Relaxed surfaces of Cu6Sn5 (C2/c)

Miller indices refer to the conventional cell with roughly a = 11.0 Å, b = 7.3 Å, c = 9.8 Å, beta = 98.8°. A slab's termination, or an adsorbate's site, needn't be the most stable one. Unless it was free, the lattice is the bulk crystal's, which may come from another functional.

A (102) slab with O added as an adsorbate (48 Cu, 1 O and 40 Sn atoms), relaxed in RPBE with the first 44 atoms held:
89
Lattice="7.4741 0 0 0 25.9989 0 0 0 21.1804" pbc="T T F"
Sn 2.665 6.426 5.852
Sn 4.81 19.425 5.852
Sn 4.927 8.936 6.022
Sn 2.547 21.935 6.022
Sn 2.623 1.529 6.078
Sn 2.176 11.735 6.121
Sn 4.851 14.528 6.078
Sn 5.298 24.735 6.121
Cu 0.085 2.683 6.194
Sn 5.004 3.903 6.155
Cu 4.878 11.741 6.189
Cu 7.146 12.995 6.233
Cu 7.389 15.682 6.194
Sn 2.47 16.902 6.155
Cu 2.596 24.741 6.189
Cu 0.328 25.994 6.233
Cu 7.179 10.439 6.296
Cu 0.295 23.439 6.296
Cu 0.06 5.227 6.379
Cu 7.458 7.822 6.357
Cu 7.414 18.227 6.379
Cu 0.016 20.821 6.357
Sn 6.211 1.259 7.963
Sn 1.263 14.259 7.963
Cu 3.593 7.814 8.171
Sn 1.238 9.324 8.224
Cu 3.711 10.445 8.16
Cu 3.881 20.813 8.171
Sn 6.236 22.324 8.224
Cu 3.763 23.444 8.16
Cu 3.773 0.026 8.317
Sn 1.325 3.741 8.315
Cu 3.65 5.209 8.26
Cu 1.337 6.537 8.277
Sn 6.02 6.517 8.264
Cu 3.701 13.026 8.317
Sn 6.149 16.741 8.315
Cu 3.824 18.208 8.26
Sn 1.454 19.516 8.264
Cu 6.137 19.537 8.277
Cu 3.814 2.606 8.371
Cu 3.66 15.605 8.371
Sn 6.178 11.779 8.576
Sn 1.296 24.779 8.576
Sn 5.035 9.077 10.092
Sn 2.429 22.068 10.085
Sn 2.276 1.283 10.323
Cu 0.098 5.247 10.306
Sn 2.397 17.095 10.343
Cu 7.402 18.233 10.301
Cu 5.043 1.327 10.437
Cu 7.367 2.596 10.361
Sn 5.076 4.128 10.36
Cu 0.041 7.805 10.383
Sn 2.504 11.517 10.437
Cu 2.399 14.297 10.402
Sn 5.189 14.33 10.379
Cu 0.083 15.631 10.421
Cu 7.432 20.805 10.358
Sn 4.968 24.495 10.423
Cu 7.305 0.02 10.517
Cu 0.029 10.395 10.51
Cu 0.147 13.029 10.5
Cu 7.446 23.387 10.509
Sn 2.549 6.615 10.643
Sn 4.995 19.555 10.688
Cu 3.789 2.521 12.341
Cu 3.753 13.037 12.312
Cu 3.68 15.617 12.287
Cu 3.679 25.961 12.29
Cu 4.02 7.915 12.444
Cu 4.048 10.447 12.389
Cu 3.406 20.827 12.426
Cu 3.444 23.37 12.373
Cu 3.87 5.233 12.548
Cu 6.34 9.154 12.49
Sn 6.212 16.951 12.527
Cu 3.647 18.146 12.478
Cu 1.134 22.062 12.477
Sn 5.913 22.082 12.541
Sn 6.301 6.43 12.597
Sn 1.573 9.161 12.553
Sn 1.112 19.286 12.597
Sn 0.605 3.879 12.723
Sn 6.288 11.941 12.654
Sn 1.185 24.848 12.656
Sn 1.068 14.416 12.823
Sn 6.298 1.185 12.872
O 2.649 3.85 13.172

A (102) slab with O added as an adsorbate (48 Cu, 1 O and 40 Sn atoms), relaxed in RPBE with the first 44 atoms held:
89
Lattice="7.4741 0 0 0 25.9989 0 0 0 21.1804" pbc="T T F"
Sn 2.665 6.426 5.852
Sn 4.81 19.425 5.852
Sn 4.927 8.936 6.022
Sn 2.547 21.935 6.022
Sn 2.623 1.529 6.078
Sn 2.176 11.735 6.121
Sn 4.851 14.528 6.078
Sn 5.298 24.735 6.121
Cu 0.085 2.683 6.194
Sn 5.004 3.903 6.155
Cu 4.878 11.741 6.189
Cu 7.146 12.995 6.233
Cu 7.389 15.682 6.194
Sn 2.47 16.902 6.155
Cu 2.596 24.741 6.189
Cu 0.328 25.994 6.233
Cu 7.179 10.439 6.296
Cu 0.295 23.439 6.296
Cu 0.06 5.227 6.379
Cu 7.458 7.822 6.357
Cu 7.414 18.227 6.379
Cu 0.016 20.821 6.357
Sn 6.211 1.259 7.963
Sn 1.263 14.259 7.963
Cu 3.593 7.814 8.171
Sn 1.238 9.324 8.224
Cu 3.711 10.445 8.16
Cu 3.881 20.813 8.171
Sn 6.236 22.324 8.224
Cu 3.763 23.444 8.16
Cu 3.773 0.026 8.317
Sn 1.325 3.741 8.315
Cu 3.65 5.209 8.26
Cu 1.337 6.537 8.277
Sn 6.02 6.517 8.264
Cu 3.701 13.026 8.317
Sn 6.149 16.741 8.315
Cu 3.824 18.208 8.26
Sn 1.454 19.516 8.264
Cu 6.137 19.537 8.277
Cu 3.814 2.606 8.371
Cu 3.66 15.605 8.371
Sn 6.178 11.779 8.576
Sn 1.296 24.779 8.576
Sn 5.033 9.086 10.09
Sn 2.425 22.077 10.085
Sn 2.283 1.274 10.338
Cu 0.084 5.245 10.283
Cu 7.399 18.239 10.308
Cu 5.062 1.302 10.409
Sn 5.093 4.083 10.366
Cu 0.054 7.821 10.388
Sn 2.499 11.509 10.438
Cu 2.396 14.296 10.404
Sn 5.189 14.33 10.381
Cu 0.078 15.636 10.423
Sn 2.398 17.098 10.351
Cu 7.431 20.812 10.358
Sn 4.968 24.508 10.446
Cu 7.316 0.03 10.506
Cu 7.405 2.64 10.485
Cu 0.021 10.403 10.519
Cu 0.146 13.032 10.503
Cu 7.444 23.399 10.515
Sn 2.486 6.622 10.694
Sn 4.986 19.56 10.69
Cu 3.713 0.026 12.322
Cu 3.784 2.608 12.321
Cu 3.745 13.032 12.311
Cu 3.678 15.616 12.294
Cu 4.037 10.418 12.387
Cu 3.406 20.843 12.433
Cu 3.434 23.394 12.378
Sn 1.278 4.006 12.54
Cu 3.819 5.162 12.454
Sn 6.31 6.358 12.544
Cu 4.031 7.879 12.493
Cu 6.33 9.13 12.491
Sn 6.2 16.958 12.525
Cu 3.635 18.156 12.488
Cu 1.132 22.089 12.478
Sn 5.909 22.086 12.538
Sn 1.56 9.152 12.577
Sn 1.108 19.315 12.604
Sn 6.268 11.938 12.652
Sn 1.194 24.896 12.654
Sn 6.377 1.372 12.836
Sn 1.059 14.428 12.82
O 0.114 5.264 13.698

A (102) slab with O2H added as an adsorbate (48 Cu, 1 H, 2 O and 40 Sn atoms), relaxed in RPBE with the first 44 atoms held:
91
Lattice="7.4741 0 0 0 25.9989 0 0 0 21.1804" pbc="T T F"
Sn 2.665 6.426 5.852
Sn 4.81 19.425 5.852
Sn 4.927 8.936 6.022
Sn 2.547 21.935 6.022
Sn 2.623 1.529 6.078
Sn 2.176 11.735 6.121
Sn 4.851 14.528 6.078
Sn 5.298 24.735 6.121
Cu 0.085 2.683 6.194
Sn 5.004 3.903 6.155
Cu 4.878 11.741 6.189
Cu 7.146 12.995 6.233
Cu 7.389 15.682 6.194
Sn 2.47 16.902 6.155
Cu 2.596 24.741 6.189
Cu 0.328 25.994 6.233
Cu 7.179 10.439 6.296
Cu 0.295 23.439 6.296
Cu 0.06 5.227 6.379
Cu 7.458 7.822 6.357
Cu 7.414 18.227 6.379
Cu 0.016 20.821 6.357
Sn 6.211 1.259 7.963
Sn 1.263 14.259 7.963
Cu 3.593 7.814 8.171
Sn 1.238 9.324 8.224
Cu 3.711 10.445 8.16
Cu 3.881 20.813 8.171
Sn 6.236 22.324 8.224
Cu 3.763 23.444 8.16
Cu 3.773 0.026 8.317
Sn 1.325 3.741 8.315
Cu 3.65 5.209 8.26
Cu 1.337 6.537 8.277
Sn 6.02 6.517 8.264
Cu 3.701 13.026 8.317
Sn 6.149 16.741 8.315
Cu 3.824 18.208 8.26
Sn 1.454 19.516 8.264
Cu 6.137 19.537 8.277
Cu 3.814 2.606 8.371
Cu 3.66 15.605 8.371
Sn 6.178 11.779 8.576
Sn 1.296 24.779 8.576
Sn 5.048 9.059 10.08
Sn 2.435 22.074 10.092
Cu 0.075 5.228 10.305
Cu 7.421 18.244 10.299
Sn 2.288 1.326 10.375
Cu 5.075 1.297 10.4
Cu 7.394 2.628 10.43
Sn 5.075 4.095 10.354
Cu 0.055 7.8 10.362
Sn 5.145 14.325 10.418
Cu 0.068 15.642 10.39
Sn 2.443 17.081 10.385
Cu 7.446 20.816 10.368
Sn 4.982 24.51 10.439
Cu 7.329 0.031 10.502
Cu 0.055 10.385 10.505
Sn 2.539 11.54 10.458
Cu 0.137 13.024 10.477
Cu 2.35 14.317 10.537
Cu 7.451 23.398 10.515
Sn 2.49 6.541 10.685
Sn 4.987 19.608 10.674
Cu 3.72 0.02 12.313
Cu 3.797 2.6 12.299
Cu 4.081 7.794 12.428
Cu 4.036 10.33 12.38
Cu 3.833 12.939 12.418
Cu 3.779 15.688 12.382
Cu 3.418 20.876 12.45
Cu 3.435 23.415 12.374
Sn 1.262 3.945 12.534
Cu 3.821 5.132 12.49
Cu 6.36 9.015 12.463
Sn 1.583 9.076 12.548
Sn 6.184 17.089 12.503
Cu 3.65 18.232 12.494
Cu 1.135 22.104 12.485
Sn 6.37 6.257 12.615
Sn 6.291 11.778 12.61
Sn 1.135 19.324 12.61
Sn 5.915 22.114 12.55
Sn 1.188 24.911 12.652
Sn 6.401 1.402 12.826
Sn 0.59 14.405 12.928
O 2.902 14.289 13.66
O 3.102 14.142 15.188
H 3.221 15.083 15.423

A (102) slab with O2H added as an adsorbate (48 Cu, 1 H, 2 O and 40 Sn atoms), relaxed in RPBE with the first 44 atoms held:
91
Lattice="7.4741 0 0 0 25.9989 0 0 0 21.1804" pbc="T T F"
Sn 2.665 6.426 5.852
Sn 4.81 19.425 5.852
Sn 4.927 8.936 6.022
Sn 2.547 21.935 6.022
Sn 2.623 1.529 6.078
Sn 2.176 11.735 6.121
Sn 4.851 14.528 6.078
Sn 5.298 24.735 6.121
Cu 0.085 2.683 6.194
Sn 5.004 3.903 6.155
Cu 4.878 11.741 6.189
Cu 7.146 12.995 6.233
Cu 7.389 15.682 6.194
Sn 2.47 16.902 6.155
Cu 2.596 24.741 6.189
Cu 0.328 25.994 6.233
Cu 7.179 10.439 6.296
Cu 0.295 23.439 6.296
Cu 0.06 5.227 6.379
Cu 7.458 7.822 6.357
Cu 7.414 18.227 6.379
Cu 0.016 20.821 6.357
Sn 6.211 1.259 7.963
Sn 1.263 14.259 7.963
Cu 3.593 7.814 8.171
Sn 1.238 9.324 8.224
Cu 3.711 10.445 8.16
Cu 3.881 20.813 8.171
Sn 6.236 22.324 8.224
Cu 3.763 23.444 8.16
Cu 3.773 0.026 8.317
Sn 1.325 3.741 8.315
Cu 3.65 5.209 8.26
Cu 1.337 6.537 8.277
Sn 6.02 6.517 8.264
Cu 3.701 13.026 8.317
Sn 6.149 16.741 8.315
Cu 3.824 18.208 8.26
Sn 1.454 19.516 8.264
Cu 6.137 19.537 8.277
Cu 3.814 2.606 8.371
Cu 3.66 15.605 8.371
Sn 6.178 11.779 8.576
Sn 1.296 24.779 8.576
Sn 5.031 9.081 10.095
Sn 2.432 22.066 10.089
Cu 0.06 5.245 10.306
Sn 2.404 17.103 10.342
Cu 7.404 18.235 10.307
Sn 2.286 1.32 10.371
Cu 5.049 1.293 10.404
Cu 7.352 2.598 10.362
Sn 5.03 4.111 10.375
Cu 0.046 7.818 10.365
Sn 2.501 11.528 10.436
Cu 2.397 14.31 10.398
Sn 5.187 14.333 10.378
Cu 0.083 15.638 10.422
Cu 7.438 20.806 10.358
Sn 4.966 24.488 10.427
Cu 7.323 0.019 10.501
Cu 0.03 10.403 10.511
Cu 0.147 13.037 10.494
Cu 7.448 23.387 10.516
Sn 2.511 6.536 10.697
Sn 4.998 19.557 10.691
Cu 3.915 2.516 12.343
Cu 3.737 13.053 12.317
Cu 3.684 15.626 12.287
Cu 3.703 25.956 12.317
Cu 4.004 7.935 12.442
Cu 4.037 10.465 12.382
Cu 3.409 20.822 12.433
Cu 3.459 23.357 12.384
Cu 6.334 9.217 12.505
Sn 6.213 16.953 12.531
Cu 3.646 18.154 12.484
Cu 1.138 22.069 12.484
Sn 5.921 22.071 12.547
Cu 3.957 5.264 12.562
Sn 6.323 6.531 12.606
Sn 1.56 9.143 12.559
Sn 1.113 19.294 12.608
Sn 1.21 24.857 12.649
Sn 0.411 3.924 12.739
Sn 6.275 11.976 12.653
Sn 1.071 14.421 12.822
Sn 6.317 1.118 12.86
O 2.772 3.823 13.441
O 2.848 3.821 14.986
H 2.833 2.857 15.15

A (102) slab with O2H added as an adsorbate (48 Cu, 1 H, 2 O and 40 Sn atoms), relaxed in RPBE with the first 44 atoms held:
91
Lattice="7.4741 0 0 0 25.9989 0 0 0 21.1804" pbc="T T F"
Sn 2.665 6.426 5.852
Sn 4.81 19.425 5.852
Sn 4.927 8.936 6.022
Sn 2.547 21.935 6.022
Sn 2.623 1.529 6.078
Sn 2.176 11.735 6.121
Sn 4.851 14.528 6.078
Sn 5.298 24.735 6.121
Cu 0.085 2.683 6.194
Sn 5.004 3.903 6.155
Cu 4.878 11.741 6.189
Cu 7.146 12.995 6.233
Cu 7.389 15.682 6.194
Sn 2.47 16.902 6.155
Cu 2.596 24.741 6.189
Cu 0.328 25.994 6.233
Cu 7.179 10.439 6.296
Cu 0.295 23.439 6.296
Cu 0.06 5.227 6.379
Cu 7.458 7.822 6.357
Cu 7.414 18.227 6.379
Cu 0.016 20.821 6.357
Sn 6.211 1.259 7.963
Sn 1.263 14.259 7.963
Cu 3.593 7.814 8.171
Sn 1.238 9.324 8.224
Cu 3.711 10.445 8.16
Cu 3.881 20.813 8.171
Sn 6.236 22.324 8.224
Cu 3.763 23.444 8.16
Cu 3.773 0.026 8.317
Sn 1.325 3.741 8.315
Cu 3.65 5.209 8.26
Cu 1.337 6.537 8.277
Sn 6.02 6.517 8.264
Cu 3.701 13.026 8.317
Sn 6.149 16.741 8.315
Cu 3.824 18.208 8.26
Sn 1.454 19.516 8.264
Cu 6.137 19.537 8.277
Cu 3.814 2.606 8.371
Cu 3.66 15.605 8.371
Sn 6.178 11.779 8.576
Sn 1.296 24.779 8.576
Sn 5.039 9.08 10.092
Sn 2.425 22.055 10.076
Cu 0.041 5.243 10.291
Cu 7.401 18.227 10.308
Cu 7.419 2.636 10.39
Sn 5.032 4.075 10.391
Cu 0.022 7.821 10.367
Sn 2.493 11.515 10.438
Cu 2.4 14.299 10.398
Sn 5.186 14.327 10.377
Cu 0.081 15.63 10.43
Sn 2.401 17.094 10.354
Cu 7.42 20.798 10.36
Sn 4.951 24.533 10.438
Cu 7.334 0.022 10.468
Sn 2.341 1.298 10.457
Cu 0.025 10.404 10.514
Cu 0.146 13.034 10.5
Cu 7.428 23.38 10.504
Cu 5.13 1.328 10.57
Sn 2.472 6.617 10.681
Sn 4.987 19.533 10.687
Cu 3.753 13.024 12.314
Cu 3.678 15.601 12.3
Cu 3.67 2.715 12.369
Cu 4.062 7.89 12.448
Cu 4.041 10.425 12.375
Cu 3.398 20.784 12.429
Cu 3.459 23.311 12.361
Cu 3.715 25.942 12.422
Sn 1.273 4.128 12.501
Cu 3.837 5.263 12.483
Cu 6.342 9.12 12.486
Sn 6.211 16.941 12.538
Cu 3.651 18.129 12.493
Cu 1.123 22.025 12.465
Sn 6.355 6.343 12.614
Sn 1.562 9.123 12.55
Sn 1.102 19.262 12.617
Sn 5.902 22.068 12.551
Sn 1.224 24.793 12.59
Sn 6.286 11.924 12.654
Sn 1.075 14.402 12.826
Sn 6.85 1.313 12.944
O 4.817 0.547 14.025
O 4.262 1.915 14.394
H 3.528 1.646 14.981

A (102) slab (48 Cu and 40 Sn atoms), relaxed in RPBE with the first 44 atoms held:
88
Lattice="7.4741 0 0 0 25.9989 0 0 0 21.1804" pbc="T T F"
Sn 2.665 6.426 5.852
Sn 4.81 19.425 5.852
Sn 4.927 8.936 6.022
Sn 2.547 21.935 6.022
Sn 2.623 1.529 6.078
Sn 2.176 11.735 6.121
Sn 4.851 14.528 6.078
Sn 5.298 24.735 6.121
Cu 0.085 2.683 6.194
Sn 5.004 3.903 6.155
Cu 4.878 11.741 6.189
Cu 7.146 12.995 6.233
Cu 7.389 15.682 6.194
Sn 2.47 16.902 6.155
Cu 2.596 24.741 6.189
Cu 0.328 25.994 6.233
Cu 7.179 10.439 6.296
Cu 0.295 23.439 6.296
Cu 0.06 5.227 6.379
Cu 7.458 7.822 6.357
Cu 7.414 18.227 6.379
Cu 0.016 20.821 6.357
Sn 6.211 1.259 7.963
Sn 1.263 14.259 7.963
Cu 3.593 7.814 8.171
Sn 1.238 9.324 8.224
Cu 3.711 10.445 8.16
Cu 3.881 20.813 8.171
Sn 6.236 22.324 8.224
Cu 3.763 23.444 8.16
Cu 3.773 0.026 8.317
Sn 1.325 3.741 8.315
Cu 3.65 5.209 8.26
Cu 1.337 6.537 8.277
Sn 6.02 6.517 8.264
Cu 3.701 13.026 8.317
Sn 6.149 16.741 8.315
Cu 3.824 18.208 8.26
Sn 1.454 19.516 8.264
Cu 6.137 19.537 8.277
Cu 3.814 2.606 8.371
Cu 3.66 15.605 8.371
Sn 6.178 11.779 8.576
Sn 1.296 24.779 8.576
Sn 5.042 9.068 10.094
Sn 2.435 22.068 10.093
Cu 0.073 5.236 10.31
Cu 7.406 18.234 10.312
Sn 2.288 1.326 10.389
Cu 5.077 1.297 10.403
Cu 7.394 2.633 10.432
Sn 5.07 4.098 10.356
Cu 0.042 7.81 10.364
Sn 2.5 11.505 10.446
Cu 2.404 14.295 10.408
Sn 5.192 14.328 10.384
Cu 0.088 15.63 10.421
Sn 2.41 17.098 10.357
Cu 7.438 20.808 10.364
Sn 4.981 24.506 10.443
Cu 7.331 0.028 10.504
Cu 0.028 10.392 10.515
Cu 0.149 13.029 10.498
Cu 7.452 23.391 10.517
Sn 2.483 6.566 10.698
Sn 4.997 19.562 10.697
Cu 3.727 0.018 12.317
Cu 3.798 2.608 12.302
Cu 3.765 13.016 12.313
Cu 3.683 15.604 12.302
Cu 4.069 7.841 12.444
Cu 4.047 10.396 12.381
Cu 3.416 20.84 12.442
Cu 3.444 23.394 12.38
Sn 1.268 3.957 12.533
Cu 3.826 5.151 12.49
Cu 6.349 9.086 12.481
Sn 6.212 16.944 12.528
Cu 3.66 18.148 12.494
Cu 1.139 22.086 12.481
Sn 5.913 22.092 12.548
Sn 6.359 6.304 12.607
Sn 1.574 9.099 12.552
Sn 6.292 11.901 12.641
Sn 1.127 19.301 12.607
Sn 1.201 24.9 12.644
Sn 6.409 1.402 12.823
Sn 1.071 14.404 12.825

A (112) slab (36 Cu and 30 Sn atoms), relaxed in RPBE:
66
Lattice="6.7519 0 0 0.2491 16.6036 0 0 0 24.6344" pbc="T T F"
Sn 3.194 14.091 7.309
Sn 4.59 7.434 7.377
Sn 0.442 10.925 7.418
Cu 2.511 9.176 7.528
Sn 5.696 0.749 7.639
Sn 1.772 4.166 7.57
Cu 4.799 9.96 8.446
Cu 2.227 6.765 8.539
Cu 0.199 8.409 8.456
Cu 1.328 1.627 8.613
Cu 6.165 3.306 8.688
Cu 4.14 5.042 8.66
Cu 2.811 11.624 8.662
Cu 0.886 13.299 8.725
Cu 5.498 14.859 8.772
Cu 3.562 16.48 8.765
Sn 3.713 2.452 9.495
Sn 6.6 5.914 9.498
Sn 5.295 12.311 9.685
Sn 1.076 15.818 9.724
Cu 3.199 14.088 10.012
Sn 2.466 9.201 10.111
Sn 5.783 9.03 10.845
Sn 0.539 2.437 11.099
Cu 5.152 4.204 11.09
Sn 3.021 5.976 11.052
Sn 1.691 12.261 11.256
Sn 4.696 15.91 11.32
Cu 2.886 3.411 12.096
Cu 0.692 5.002 12.142
Cu 4.898 1.816 12.344
Cu 5.479 6.634 12.317
Cu 6.061 11.453 12.29
Cu 4.14 13.228 12.281
Cu 2.228 14.936 12.317
Cu 0.067 0.041 12.353
Cu 3.515 8.267 12.492
Cu 1.321 9.858 12.539
Sn 6.512 13.962 13.315
Sn 2.516 1.008 13.379
Cu 5.807 9.065 13.544
Sn 3.668 10.832 13.535
Sn 1.186 7.293 13.583
Sn 5.176 4.239 13.789
Sn 1.741 4.068 14.523
Cu 1.257 15.784 14.622
Sn 5.664 0.958 14.95
Sn 3.38 14.055 14.91
Sn 4.359 7.355 15.137
Sn 0.494 10.817 15.14
Cu 4.794 9.963 15.946
Cu 0.894 13.392 15.87
Cu 5.71 15.013 15.862
Cu 3.57 16.574 15.909
Cu 1.396 1.645 15.972
Cu 6.818 8.226 15.974
Cu 2.879 11.642 16.021
Cu 1.98 6.504 16.096
Cu 6.159 3.309 16.188
Cu 4.008 4.86 16.179
Sn 5.263 12.519 16.995
Cu 1.696 4.093 17.107
Sn 2.435 9.102 17.064
Sn 3.765 2.344 17.216
Sn 6.369 5.835 17.257
Sn 1.262 15.781 17.326

A (112) slab with O added as an adsorbate (36 Cu, 1 O and 30 Sn atoms), relaxed in RPBE with the first 38 atoms held:
67
Lattice="6.7519 0 0 0.2491 16.6036 0 0 0 24.6344" pbc="T T F"
Sn 4.59 7.434 6.127
Sn 3.194 14.091 6.059
Sn 0.442 10.925 6.168
Sn 1.772 4.166 6.32
Cu 2.511 9.176 6.278
Sn 5.696 0.749 6.389
Cu 0.199 8.409 7.206
Cu 4.799 9.96 7.196
Cu 2.227 6.765 7.289
Cu 1.328 1.627 7.363
Cu 6.165 3.306 7.438
Cu 4.14 5.042 7.41
Cu 2.811 11.624 7.412
Cu 0.886 13.299 7.475
Cu 5.498 14.859 7.522
Cu 3.562 16.48 7.515
Sn 3.713 2.452 8.245
Sn 6.6 5.914 8.248
Sn 5.295 12.311 8.435
Sn 1.076 15.818 8.474
Cu 3.199 14.088 8.762
Sn 2.466 9.201 8.861
Sn 5.783 9.03 9.595
Sn 0.539 2.437 9.849
Cu 5.152 4.204 9.84
Sn 3.021 5.976 9.802
Sn 1.691 12.261 10.006
Sn 4.696 15.91 10.07
Cu 2.886 3.411 10.846
Cu 0.692 5.002 10.892
Cu 6.061 11.453 11.04
Cu 4.14 13.228 11.031
Cu 0.067 0.041 11.103
Cu 4.898 1.816 11.094
Cu 5.479 6.634 11.067
Cu 2.228 14.936 11.067
Cu 3.515 8.267 11.242
Cu 1.321 9.858 11.289
Sn 2.458 0.976 12.111
Sn 6.513 14.015 12.069
Cu 5.814 9.039 12.293
Sn 3.684 10.826 12.281
Sn 1.209 7.282 12.352
Sn 5.161 4.266 12.527
Sn 1.722 4.074 13.236
Sn 5.707 0.963 13.539
Sn 3.387 14.05 13.617
Cu 1.287 15.776 13.588
Sn 4.394 7.327 13.913
Sn 0.547 10.767 13.89
Cu 0.912 13.358 14.502
Cu 3.613 16.578 14.503
Cu 5.745 15.045 14.62
Cu 6.857 8.189 14.742
Cu 4.835 9.955 14.699
Cu 1.387 1.579 14.792
Cu 2.93 11.636 14.755
Cu 6.209 3.283 14.856
Cu 2.029 6.46 14.863
Cu 4.053 4.797 14.988
Sn 5.318 12.555 15.67
Sn 2.477 9.09 15.819
Sn 3.767 2.263 15.936
Cu 1.718 4.043 15.851
Sn 6.405 5.791 16.01
Sn 6.493 0.249 16.668
O 4.906 1.356 17.354

A (112) slab with O added as an adsorbate (36 Cu, 1 O and 30 Sn atoms), relaxed in RPBE with the first 38 atoms held:
67
Lattice="6.7519 0 0 0.2491 16.6036 0 0 0 24.6344" pbc="T T F"
Sn 4.59 7.434 6.127
Sn 3.194 14.091 6.059
Sn 0.442 10.925 6.168
Sn 1.772 4.166 6.32
Cu 2.511 9.176 6.278
Sn 5.696 0.749 6.389
Cu 0.199 8.409 7.206
Cu 4.799 9.96 7.196
Cu 2.227 6.765 7.289
Cu 1.328 1.627 7.363
Cu 6.165 3.306 7.438
Cu 4.14 5.042 7.41
Cu 2.811 11.624 7.412
Cu 0.886 13.299 7.475
Cu 5.498 14.859 7.522
Cu 3.562 16.48 7.515
Sn 3.713 2.452 8.245
Sn 6.6 5.914 8.248
Sn 5.295 12.311 8.435
Sn 1.076 15.818 8.474
Cu 3.199 14.088 8.762
Sn 2.466 9.201 8.861
Sn 5.783 9.03 9.595
Sn 0.539 2.437 9.849
Cu 5.152 4.204 9.84
Sn 3.021 5.976 9.802
Sn 1.691 12.261 10.006
Sn 4.696 15.91 10.07
Cu 2.886 3.411 10.846
Cu 0.692 5.002 10.892
Cu 6.061 11.453 11.04
Cu 4.14 13.228 11.031
Cu 0.067 0.041 11.103
Cu 4.898 1.816 11.094
Cu 5.479 6.634 11.067
Cu 2.228 14.936 11.067
Cu 3.515 8.267 11.242
Cu 1.321 9.858 11.289
Sn 2.51 1.001 12.105
Sn 6.509 13.96 12.052
Sn 1.182 7.294 12.335
Cu 5.821 9.078 12.282
Sn 3.665 10.828 12.281
Sn 5.219 4.193 12.575
Sn 1.709 4.014 13.28
Cu 1.258 15.751 13.359
Sn 5.692 0.957 13.691
Sn 4.304 7.319 13.741
Sn 3.374 14.022 13.652
Sn 0.482 10.797 13.902
Cu 1.421 1.576 14.649
Cu 0.893 13.362 14.618
Cu 5.715 14.987 14.592
Cu 3.59 16.535 14.615
Cu 6.78 8.19 14.712
Cu 4.772 9.905 14.678
Cu 1.897 6.487 14.835
Cu 2.875 11.604 14.771
Cu 3.941 4.864 14.854
Cu 6.167 3.248 15.071
Sn 5.256 12.489 15.739
Sn 2.421 9.041 15.774
Sn 3.768 2.286 15.918
Cu 1.835 4.096 15.935
Sn 1.28 15.747 16.059
Sn 5.951 6.084 16.352
O 0.104 4.259 16.698

A (112) slab (36 Cu and 30 Sn atoms), relaxed in RPBE with the first 38 atoms held:
66
Lattice="6.7519 0 0 0.2491 16.6036 0 0 0 24.6344" pbc="T T F"
Sn 4.59 7.434 6.127
Sn 3.194 14.091 6.059
Sn 0.442 10.925 6.168
Sn 1.772 4.166 6.32
Cu 2.511 9.176 6.278
Sn 5.696 0.749 6.389
Cu 0.199 8.409 7.206
Cu 4.799 9.96 7.196
Cu 2.227 6.765 7.289
Cu 1.328 1.627 7.363
Cu 6.165 3.306 7.438
Cu 4.14 5.042 7.41
Cu 2.811 11.624 7.412
Cu 0.886 13.299 7.475
Cu 5.498 14.859 7.522
Cu 3.562 16.48 7.515
Sn 3.713 2.452 8.245
Sn 6.6 5.914 8.248
Sn 5.295 12.311 8.435
Sn 1.076 15.818 8.474
Cu 3.199 14.088 8.762
Sn 2.466 9.201 8.861
Sn 5.783 9.03 9.595
Sn 0.539 2.437 9.849
Cu 5.152 4.204 9.84
Sn 3.021 5.976 9.802
Sn 1.691 12.261 10.006
Sn 4.696 15.91 10.07
Cu 2.886 3.411 10.846
Cu 0.692 5.002 10.892
Cu 6.061 11.453 11.04
Cu 4.14 13.228 11.031
Cu 0.067 0.041 11.103
Cu 4.898 1.816 11.094
Cu 5.479 6.634 11.067
Cu 2.228 14.936 11.067
Cu 3.515 8.267 11.242
Cu 1.321 9.858 11.289
Sn 6.517 14.02 12.095
Sn 2.484 0.956 12.171
Sn 1.198 7.289 12.337
Cu 5.806 9.046 12.288
Sn 3.676 10.833 12.276
Sn 5.174 4.234 12.564
Sn 1.709 4.038 13.266
Sn 5.714 0.978 13.437
Sn 3.388 14.084 13.625
Cu 1.299 15.801 13.715
Sn 4.37 7.32 13.891
Sn 0.545 10.765 13.889
Cu 0.919 13.356 14.51
Cu 5.736 15.036 14.63
Cu 3.429 0.024 14.65
Cu 6.829 8.195 14.73
Cu 4.821 9.952 14.684
Cu 2.928 11.643 14.747
Cu 1.398 1.608 14.783
Cu 1.982 6.475 14.838
Cu 3.989 4.802 14.948
Cu 6.112 3.199 15.017
Sn 5.321 12.535 15.667
Sn 2.466 9.08 15.808
Cu 1.662 4.08 15.864
Sn 6.352 5.796 15.993
Sn 3.675 2.347 16.092
Sn 6.13 0.482 16.394
